Relaxed structures: Cmcm TaB(010) on P4/nmm CuMnAs(100)

7 cells of TaB(010) on 3 of CuMnAs(100), with [201] along [011]; the film is strained by +1.4% and −3.0% in the plane and +0.6% along its normal. The learned potential PET-MAD placed the film on the substrate, for up to three pairs of terminations. DFT then relaxed up to 6 Å on each side of the interface, with the rest of the substrate held and the rest of the film rigid, and the same atoms of each slab alone.

The strained slab of Cmcm TaB(010) alone (42 B and 42 Ta atoms), relaxed in r2SCAN+rVV10:
84
Lattice="3.7767 6.2691 0 -7.5535 6.2691 0 0 0 25.6" pbc="T T F"
Ta -0.866 0.723 7.182
Ta -2.484 3.41 7.182
Ta 0.213 5.201 7.182
Ta -4.103 6.097 7.182
Ta -1.405 7.888 7.182
Ta -5.721 8.783 7.182
Ta -3.024 10.575 7.182
B -0.326 2.962 7.949
B -4.643 3.857 7.949
B 2.372 4.753 7.949
B -1.945 5.649 7.949
B -6.261 6.544 7.949
B 0.753 7.44 7.949
B -3.563 8.335 7.949
B 0.483 1.618 8.914
B -1.135 4.305 8.914
B -5.452 5.201 8.914
B 1.562 6.096 8.914
B -2.754 6.992 8.914
B -0.056 8.783 8.914
B -4.373 9.679 8.914
Ta -1.675 2.066 9.701
Ta 1.023 3.857 9.701
Ta -3.294 4.753 9.701
Ta -0.596 6.544 9.701
Ta -4.912 7.44 9.701
Ta -2.215 9.231 9.701
Ta -3.833 11.917 9.701
Ta 0.483 1.618 11.548
Ta -1.136 4.305 11.548
Ta -5.452 5.201 11.548
Ta 1.562 6.096 11.548
Ta -2.754 6.992 11.548
Ta -0.056 8.783 11.548
Ta -4.373 9.679 11.548
B -1.675 2.066 12.285
B 1.022 3.857 12.285
B -3.294 4.753 12.285
B -0.596 6.544 12.285
B -4.912 7.439 12.285
B -2.215 9.231 12.285
B -3.833 11.917 12.285
B -0.866 0.723 13.322
B -2.484 3.41 13.322
B 0.213 5.201 13.322
B -4.103 6.097 13.322
B -1.405 7.888 13.322
B -5.721 8.784 13.322
B -3.024 10.575 13.322
Ta -0.326 2.962 14.063
Ta -4.642 3.858 14.063
Ta 2.372 4.753 14.063
Ta -1.945 5.649 14.063
Ta -6.261 6.544 14.063
Ta 0.753 7.44 14.063
Ta -3.563 8.336 14.063
Ta -0.866 0.722 15.871
Ta -2.485 3.408 15.871
Ta 0.213 5.2 15.871
Ta -4.103 6.095 15.871
Ta -1.405 7.886 15.871
Ta -5.722 8.782 15.871
Ta -3.024 10.573 15.871
B -0.328 2.963 16.642
B -4.644 3.858 16.642
B 2.37 4.754 16.642
B -1.946 5.649 16.642
B -6.263 6.545 16.642
B 0.751 7.441 16.642
B -3.565 8.336 16.642
B 0.481 1.619 17.605
B -1.138 4.306 17.605
B -5.454 5.201 17.605
B 1.56 6.097 17.605
B -2.756 6.992 17.605
B -0.058 8.783 17.605
B -4.375 9.679 17.605
Ta -1.675 2.068 18.388
Ta 1.022 3.859 18.388
Ta -3.294 4.755 18.388
Ta -0.596 6.546 18.388
Ta -4.913 7.441 18.388
Ta -2.215 9.233 18.388
Ta -3.834 11.919 18.388

The interface (21 As, 42 B, 21 Cu, 21 Mn and 42 Ta atoms), relaxed in r2SCAN+rVV10:
147
Lattice="3.7767 6.2691 0 -7.5535 6.2691 0 0 0 38.4" pbc="T T F"
Mn 0 2.13 6.827
As -3.777 4.614 6.827
As 0 4.614 6.827
Cu -5.665 6.269 6.827
Cu -1.888 6.269 6.827
Cu 1.888 6.269 6.827
Mn -3.777 8.399 6.827
Mn 0 8.399 6.827
As -3.777 10.883 6.827
Cu 0 0 8.715
As -1.888 1.655 8.715
Mn -1.888 4.139 8.715
Mn 1.888 4.139 8.715
Cu -3.777 6.269 8.715
Cu 0 6.269 8.715
As -5.665 7.924 8.715
As -1.888 7.924 8.715
Mn -1.888 10.408 8.715
Mn 0 2.13 10.604
As -3.777 4.614 10.604
As 0 4.614 10.604
Cu -5.665 6.269 10.604
Cu -1.888 6.269 10.604
Cu 1.888 6.269 10.604
Mn -3.777 8.399 10.604
Mn 0 8.399 10.604
As -3.777 10.883 10.604
Cu 0 0 12.492
As -1.888 1.655 12.492
Mn -1.888 4.139 12.492
Mn 1.888 4.139 12.492
Cu -3.777 6.269 12.492
Cu 0 6.269 12.492
As -5.665 7.924 12.492
As -1.888 7.924 12.492
Mn -1.888 10.408 12.492
Mn 0.022 2.126 14.386
As -3.801 4.617 14.379
As -0.004 4.614 14.388
Cu -5.671 6.286 14.409
Cu -1.897 6.253 14.36
Cu 1.888 6.274 14.372
Mn -3.776 8.377 14.411
Mn -0.011 8.401 14.372
As -3.796 10.878 14.39
Cu -0.019 0.024 16.226
Mn -1.924 4.151 16.242
Cu -0.004 6.321 16.213
As -1.887 1.675 16.269
Mn 1.829 4.136 16.289
Cu -3.791 6.279 16.258
As -1.895 7.88 16.258
Mn -1.97 10.366 16.263
As -5.684 7.9 16.364
As -4.049 4.627 18.038
As -3.868 10.731 18.003
Mn -0.086 2.263 18.103
As 0.002 4.735 18.105
Mn -0.012 8.408 18.115
Cu -2.003 6.064 18.212
Cu 1.924 6.465 18.228
Mn -3.567 8.222 18.236
Cu -5.95 6.415 18.327
B -2.656 7 19.94
B -4.215 9.589 19.918
B 0.64 1.534 19.993
B -1.016 4.159 19.969
B -5.257 5.182 19.964
B 1.705 6.004 20.181
B 0.071 8.704 20.167
Ta -1.564 1.952 20.494
Ta -3.131 4.685 20.537
Ta -0.46 6.469 20.468
Ta -3.696 11.855 20.453
Ta 1.155 3.765 20.554
Ta -4.78 7.395 20.593
Ta -2.047 9.198 20.576
Ta 0.625 1.552 22.396
Ta -0.984 4.242 22.38
Ta -5.303 5.142 22.39
Ta 1.702 6.024 22.435
Ta -2.603 6.939 22.377
Ta 0.087 8.719 22.435
Ta -4.224 9.632 22.373
B -1.525 2.003 23.108
B 1.169 3.789 23.101
B -3.146 4.694 23.109
B -0.455 6.48 23.099
B -4.76 7.384 23.11
B -2.072 9.171 23.111
B -3.689 11.857 23.103
B -0.717 0.663 24.204
B -2.332 3.354 24.198
B 0.35 5.134 24.195
B -3.953 6.037 24.18
B -1.268 7.824 24.201
B -5.573 8.724 24.181
B -2.88 10.516 24.182
Ta -0.178 2.901 24.929
Ta -4.497 3.799 24.932
Ta 2.518 4.691 24.933
Ta -1.801 5.588 24.929
Ta -6.113 6.484 24.924
Ta 0.898 7.378 24.933
Ta -3.418 8.277 24.928
Ta -0.723 0.661 26.736
Ta -2.341 3.348 26.736
Ta 0.356 5.139 26.736
Ta -3.96 6.035 26.736
Ta -1.262 7.826 26.736
Ta -5.579 8.722 26.736
Ta -2.881 10.513 26.736
B -0.183 2.9 27.466
B -4.499 3.796 27.466
B 2.515 4.691 27.466
B -1.801 5.587 27.466
B -6.118 6.482 27.466
B 0.896 7.378 27.466
B -3.42 8.274 27.466
B 0.627 1.557 28.54
B -0.992 4.244 28.54
B -5.308 5.139 28.54
B 1.706 6.035 28.54
B -2.61 6.93 28.54
B 0.088 8.722 28.54
B -4.229 9.617 28.54
Ta -1.531 2.002 29.234
Ta 1.167 3.794 29.234
Ta -3.15 4.689 29.234
Ta -0.452 6.48 29.234
Ta -4.768 7.376 29.234
Ta -2.07 9.167 29.234
Ta -3.689 11.854 29.234
Ta 0.63 1.555 31.131
Ta -0.989 4.242 31.131
Ta -5.305 5.138 31.131
Ta 1.709 6.033 31.131
Ta -2.607 6.929 31.131
Ta 0.09 8.72 31.131
Ta -4.226 9.616 31.131
B -1.528 2.004 31.524
B 1.17 3.795 31.524
B -3.147 4.691 31.524
B -0.449 6.482 31.524
B -4.765 7.377 31.524
B -2.068 9.168 31.524
B -3.686 11.855 31.524

The strained slab of Cmcm TaB(010) alone (42 B and 42 Ta atoms), relaxed in r2SCAN+rVV10:
84
Lattice="3.7767 6.2691 0 -7.5535 6.2691 0 0 0 25.6" pbc="T T F"
B 0.608 1.56 7.033
B -1.01 4.247 7.033
B -5.326 5.143 7.033
B 1.688 6.038 7.033
B -2.629 6.934 7.033
B 0.069 8.725 7.033
B -4.247 9.621 7.033
Ta -1.55 2.008 7.464
Ta 1.148 3.799 7.464
Ta -3.168 4.695 7.464
Ta -0.471 6.486 7.464
Ta -4.787 7.381 7.464
Ta -2.089 9.173 7.464
Ta -3.708 11.859 7.464
Ta 0.608 1.56 9.391
Ta -1.01 4.247 9.391
Ta -5.327 5.143 9.391
Ta 1.687 6.038 9.391
Ta -2.629 6.934 9.391
Ta 0.069 8.725 9.391
Ta -4.247 9.62 9.391
B -1.55 2.008 10.061
B 1.148 3.799 10.061
B -3.168 4.695 10.061
B -0.471 6.486 10.061
B -4.787 7.381 10.061
B -2.089 9.173 10.061
B -3.708 11.859 10.061
B -0.741 0.665 11.168
B -2.359 3.352 11.168
B 0.338 5.143 11.168
B -3.978 6.038 11.168
B -1.28 7.829 11.168
B -5.596 8.725 11.168
B -2.899 10.516 11.168
Ta -0.201 2.904 11.901
Ta -4.517 3.799 11.901
Ta 2.497 4.695 11.901
Ta -1.82 5.59 11.901
Ta -6.136 6.486 11.901
Ta 0.878 7.382 11.901
Ta -3.438 8.277 11.901
Ta -0.741 0.665 13.709
Ta -2.359 3.352 13.709
Ta 0.338 5.143 13.709
Ta -3.978 6.038 13.709
Ta -1.28 7.83 13.709
Ta -5.596 8.725 13.709
Ta -2.899 10.516 13.709
B -0.201 2.904 14.44
B -4.517 3.799 14.44
B 2.497 4.695 14.44
B -1.819 5.59 14.44
B -6.136 6.486 14.44
B 0.878 7.381 14.44
B -3.438 8.277 14.44
B 0.609 1.56 15.513
B -1.01 4.247 15.513
B -5.326 5.143 15.513
B 1.688 6.038 15.513
B -2.628 6.934 15.513
B 0.07 8.725 15.513
B -4.247 9.621 15.513
Ta -1.549 2.006 16.208
Ta 1.149 3.797 16.208
Ta -3.167 4.693 16.208
Ta -0.47 6.484 16.208
Ta -4.786 7.38 16.208
Ta -2.088 9.171 16.208
Ta -3.707 11.857 16.208
Ta 0.612 1.559 18.105
Ta -1.007 4.246 18.105
Ta -5.323 5.141 18.105
Ta 1.691 6.037 18.105
Ta -2.625 6.932 18.105
Ta 0.072 8.724 18.105
Ta -4.244 9.619 18.105
B -1.546 2.007 18.497
B 1.152 3.799 18.497
B -3.164 4.694 18.497
B -0.467 6.485 18.497
B -4.783 7.381 18.497
B -2.085 9.172 18.497
B -3.704 11.859 18.497
